Relaxed surfaces of Ta4C5 (I4/m)

Miller indices refer to the conventional cell with roughly a = 6.9 Å, c = 4.4 Å. A slab's termination, or an adsorbate's site, needn't be the most stable one. Unless it was free, the lattice is the bulk crystal's, which may come from another functional.

A (001) slab (50 C and 40 Ta atoms), relaxed in r2SCAN:
90
Lattice="9.9546 0 0 0.001 9.9544 0 0 0 23.6417" pbc="T T F"
C 4.977 0 7.264
C 0.001 4.977 7.264
C 7.871 1.052 7.463
C 1.053 2.083 7.464
C 3.925 2.894 7.464
C 7.061 3.925 7.463
C 2.894 6.029 7.463
C 6.031 7.06 7.464
C 8.903 7.872 7.464
C 2.085 8.903 7.463
Ta 2.981 0.946 7.566
Ta 5.924 1.997 7.567
Ta 9.009 2.98 7.567
Ta 1.997 4.031 7.566
Ta 7.959 5.924 7.566
Ta 0.947 6.974 7.567
Ta 4.032 7.957 7.567
Ta 6.975 9.008 7.566
C 2.93 0.994 9.603
C 5.973 2.047 9.604
C 8.96 2.93 9.604
C 2.047 3.983 9.603
C 7.908 5.971 9.603
C 0.996 7.025 9.604
C 3.983 7.907 9.604
C 7.025 8.96 9.603
C 0 0 9.712
Ta 7.999 0.934 9.67
Ta 0.934 1.953 9.67
Ta 4.044 3.024 9.67
Ta 6.934 4.043 9.67
C 4.978 4.977 9.712
Ta 3.022 5.911 9.67
Ta 5.911 6.931 9.67
Ta 9.022 8.001 9.67
Ta 1.957 9.02 9.67
C 4.977 0 11.821
Ta 3.024 0.937 11.821
C 7.899 1.018 11.821
Ta 5.914 1.952 11.821
C 1.019 2.055 11.821
C 3.958 2.922 11.821
Ta 9.018 3.025 11.821
Ta 1.954 4.04 11.821
C 7.033 3.959 11.821
C 0.001 4.977 11.821
Ta 8.002 5.914 11.821
C 2.922 5.996 11.821
Ta 0.937 6.93 11.821
C 5.997 7.032 11.821
C 8.936 7.9 11.821
Ta 4.042 8.002 11.821
C 2.056 8.936 11.821
Ta 6.931 9.017 11.821
C 0 0 13.93
C 4.978 4.977 13.93
Ta 7.999 0.934 13.971
C 2.93 0.994 14.039
Ta 0.934 1.953 13.971
C 5.973 2.047 14.038
C 8.96 2.93 14.038
Ta 4.044 3.024 13.971
C 2.047 3.983 14.039
Ta 6.934 4.043 13.971
Ta 3.022 5.911 13.971
C 7.908 5.971 14.039
Ta 5.911 6.931 13.971
C 0.996 7.025 14.038
C 3.983 7.907 14.038
Ta 9.022 8.001 13.971
Ta 1.957 9.02 13.971
C 7.025 8.96 14.039
Ta 2.981 0.946 16.076
Ta 5.924 1.997 16.075
Ta 9.009 2.98 16.075
Ta 1.997 4.031 16.076
Ta 7.959 5.924 16.076
Ta 0.947 6.974 16.075
Ta 4.032 7.957 16.075
Ta 6.975 9.008 16.076
C 7.871 1.052 16.179
C 1.053 2.083 16.177
C 3.925 2.894 16.177
C 7.061 3.925 16.179
C 2.894 6.029 16.179
C 6.031 7.06 16.177
C 8.903 7.872 16.177
C 2.085 8.903 16.179
C 4.977 0 16.378
C 0.001 4.977 16.378

A (130) slab (30 C and 24 Ta atoms), relaxed in r2SCAN:
54
Lattice="4.3709 0 0 -2.1854 11.1299 0 0 0 26.1601" pbc="T T F"
C 0 6.707 7.279
C 0 11.029 7.389
Ta 0 0.063 7.535
C 0 2.24 7.494
C 2.185 8.879 7.549
Ta 0 4.431 7.635
C 2.185 4.534 7.567
Ta 2.185 6.69 7.68
Ta 0 8.874 7.662
C 0 0.032 9.558
C 0 4.381 9.673
Ta 2.185 4.428 9.717
C 2.185 6.685 9.72
C 0 8.971 9.733
Ta 0 2.188 9.806
C 2.185 2.213 9.817
Ta 2.185 8.85 9.811
Ta 2.185 0.083 9.887
C 2.185 4.487 11.892
Ta 2.185 6.634 11.93
Ta 0 8.938 11.906
Ta 2.185 2.195 12.039
C 0 2.32 11.987
Ta 0 4.53 12.046
C 0 6.664 12.026
C 2.185 8.829 11.953
C 0 11.121 11.963
Ta 0 2.257 14.121
C 0 8.917 14.134
Ta 0 11.051 14.114
C 2.185 2.132 14.173
C 0 4.46 14.197
C 2.185 6.752 14.207
Ta 2.185 8.948 14.23
Ta 0 6.643 14.254
C 2.185 11.095 14.267
C 0 2.239 16.343
Ta 0 4.369 16.273
Ta 2.185 6.733 16.349
Ta 0 0.023 16.443
Ta 2.185 2.263 16.354
C 0 6.611 16.426
C 2.185 8.897 16.44
C 2.185 0.07 16.487
C 2.185 4.419 16.602
Ta 2.185 0.021 18.525
Ta 0 6.708 18.498
Ta 2.185 8.892 18.481
Ta 2.185 4.389 18.625
C 2.185 6.702 18.611
C 2.185 11.048 18.592
C 2.185 2.211 18.665
C 0 4.553 18.771
C 0 8.875 18.88

A (100) slab (30 C and 24 Ta atoms), relaxed in r2SCAN:
54
Lattice="4.3709 0 0 0 14.0771 0 0 0 25.4589" pbc="T T F"
C 0 10.902 7.608
C 2.185 5.821 8.053
Ta 0 5.911 8.178
C 2.185 12.797 8.267
Ta 0 12.781 8.353
C 0 0.896 8.637
C 0 7.822 8.706
Ta 2.185 7.764 8.997
Ta 2.185 0.704 9.059
Ta 0 9.847 9.426
C 2.185 9.834 9.532
C 2.185 2.757 9.672
Ta 0 2.66 9.763
C 0 4.804 9.858
Ta 2.185 4.871 10.04
C 0 12.01 10.273
Ta 2.185 12.027 10.252
C 2.185 7.038 10.893
C 2.185 0.019 10.989
C 0 9.248 11.663
Ta 2.185 9.203 11.682
Ta 2.185 2.041 11.8
C 0 2.203 11.778
C 2.185 4.314 12.227
C 2.185 11.29 12.306
Ta 0 11.313 12.373
Ta 0 4.231 12.687
Ta 2.185 6.33 12.772
Ta 2.185 13.324 13.086
C 0 6.246 13.232
C 0 13.347 13.153
C 2.185 8.358 13.681
Ta 0 8.52 13.659
C 2.185 1.313 13.796
Ta 0 1.357 13.777
C 0 10.541 14.47
C 0 3.523 14.566
Ta 0 12.611 15.207
C 2.185 12.628 15.186
Ta 0 5.689 15.419
C 2.185 5.756 15.6
Ta 2.185 7.9 15.696
C 0 7.803 15.786
C 0 0.726 15.927
Ta 2.185 0.714 16.033
Ta 0 9.857 16.4
Ta 0 2.796 16.462
C 2.185 2.739 16.753
C 2.185 9.664 16.822
Ta 2.185 11.857 17.106
C 0 11.84 17.192
Ta 2.185 4.649 17.281
C 0 4.739 17.406
C 2.185 13.736 17.851

A (101) slab (30 C and 24 Ta atoms), relaxed in r2SCAN with the first 22 atoms held:
54
Lattice="5.436 0 0 1.7582 10.7287 0 0 0 25.6659" pbc="T T F"
C 2.764 4.122 10.789
C 3.643 9.486 10.789
Ta 4.582 2.913 11.163
Ta 5.461 8.277 11.163
C 0.922 1.759 11.54
C 1.801 7.123 11.54
Ta 2.735 0.419 11.859
Ta 3.614 5.783 11.859
C 5.436 4.618 12.253
C 6.316 9.982 12.253
Ta 1.823 3.453 12.647
Ta 2.702 8.817 12.647
C 3.636 2.112 12.967
C 4.515 7.477 12.967
Ta 5.412 0.959 13.343
Ta 6.291 6.323 13.343
C 2.673 5.114 13.717
C 3.552 10.478 13.717
C 1.007 2.629 14.503
C 1.886 7.994 14.503
Ta 2.824 1.42 14.877
Ta 3.703 6.784 14.877
Ta 0.952 4.444 7.65
Ta 1.832 9.808 7.65
C 2.649 3.275 7.806
C 3.528 8.64 7.806
Ta 4.363 1.903 8.291
Ta 5.242 7.267 8.291
C 0.854 0.73 8.398
C 1.733 6.094 8.398
Ta 3.489 4.843 9.004
Ta 4.368 10.207 9.004
C 5.326 3.557 9.157
C 6.205 8.921 9.157
Ta 1.661 2.361 9.634
Ta 2.54 7.726 9.634
C 3.547 1.246 9.957
C 4.427 6.61 9.957
C 4.607 0.28 15.349
C 5.486 5.645 15.349
Ta 1.895 4.304 15.469
Ta 2.774 9.668 15.469
C 3.683 3.082 16.046
C 4.562 8.446 16.046
Ta 5.519 2.066 16.26
Ta 6.398 7.43 16.26
Ta 4.492 4.731 16.854
Ta 5.372 10.096 16.854
C 1.666 0.389 17.155
C 2.545 5.753 17.156
C 0.884 3.729 17.515
C 1.763 9.094 17.515
C 1.615 4.849 17.633
C 2.494 10.214 17.633
